Relaxed crystal structures

BaPd3Pb5 (P6/mmm), relaxed in r2SCAN:
{"group": "P6/mmm", "cell": {"a": 5.698, "c": 8.72}, "sites": [["Ba", "1a", 0, 0, 0], ["Pd", "3g", 0.5, 0, 0.5], ["Pb", "1b", 0, 0, 0.5], ["Pb", "4h", "1/3", "2/3", 0.7736]]}

KPd3Pb5 (P6/mmm), relaxed in r2SCAN:
{"group": "P6/mmm", "cell": {"a": 5.755, "c": 8.348}, "sites": [["K", "1a", 0, 0, 0], ["Pd", "3g", 0.5, 0, 0.5], ["Pb", "1b", 0, 0, 0.5], ["Pb", "4h", "1/3", "2/3", 0.7834]]}

K2Pd3Pb4 (R-3m), relaxed in r2SCAN:
{"group": "R-3m", "cell": {"a": 6.115, "c": 22.548}, "sites": [["K", "6c", 0, 0, 0.0761], ["Pd", "9e", 0.5, 0, 0], ["Pb", "6c", 0, 0, 0.2353], ["Pb", "6c", 0, 0, 0.4286]]}

Na2Pd3Pb4 (R-3m), relaxed in r2SCAN:
{"group": "R-3m", "cell": {"a": 5.82, "c": 22.115}, "sites": [["Na", "6c", 0, 0, 0.0683], ["Pd", "9e", 0.5, 0, 0], ["Pb", "6c", 0, 0, 0.2266], ["Pb", "6c", 0, 0, 0.4315]]}

Na2Pd3Pb4 (P6/mmm), relaxed in r2SCAN:
{"group": "P6/mmm", "cell": {"a": 5.816, "c": 7.757}, "sites": [["Na", "2e", 0, 0, 0.1918], ["Pd", "3f", 0.5, 0, 0], ["Pb", "4h", "1/3", "2/3", 0.2919]]}

Na5Pd3Pb4 (P-62m), relaxed in r2SCAN:
{"group": "P-62m", "cell": {"a": 5.952, "c": 9.666}, "sites": [["Na", "2e", 0, 0, 0.1502], ["Na", "3g", 0.3472, 0, 0.5], ["Pd", "3f", 0.4985, 0, 0], ["Pb", "4h", "1/3", "2/3", 0.229]]}

Na7Pd3Pb5 (P31m), relaxed in r2SCAN:
{"group": "P31m", "cell": {"a": 5.872, "c": 13.537}, "sites": [["Pd", "3c", 0.4996, 0, 0], ["Pb", "2b", "1/3", "2/3", 0.1638], ["Pb", "2b", "1/3", "2/3", 0.8361], ["Na", "1a", 0, 0, 0.2202], ["Na", "1a", 0, 0, 0.9521], ["Pb", "1a", 0, 0, 0.4601], ["Na", "2b", "1/3", "2/3", 0.4023], ["Na", "3c", 0.3378, 0, 0.6407]]}
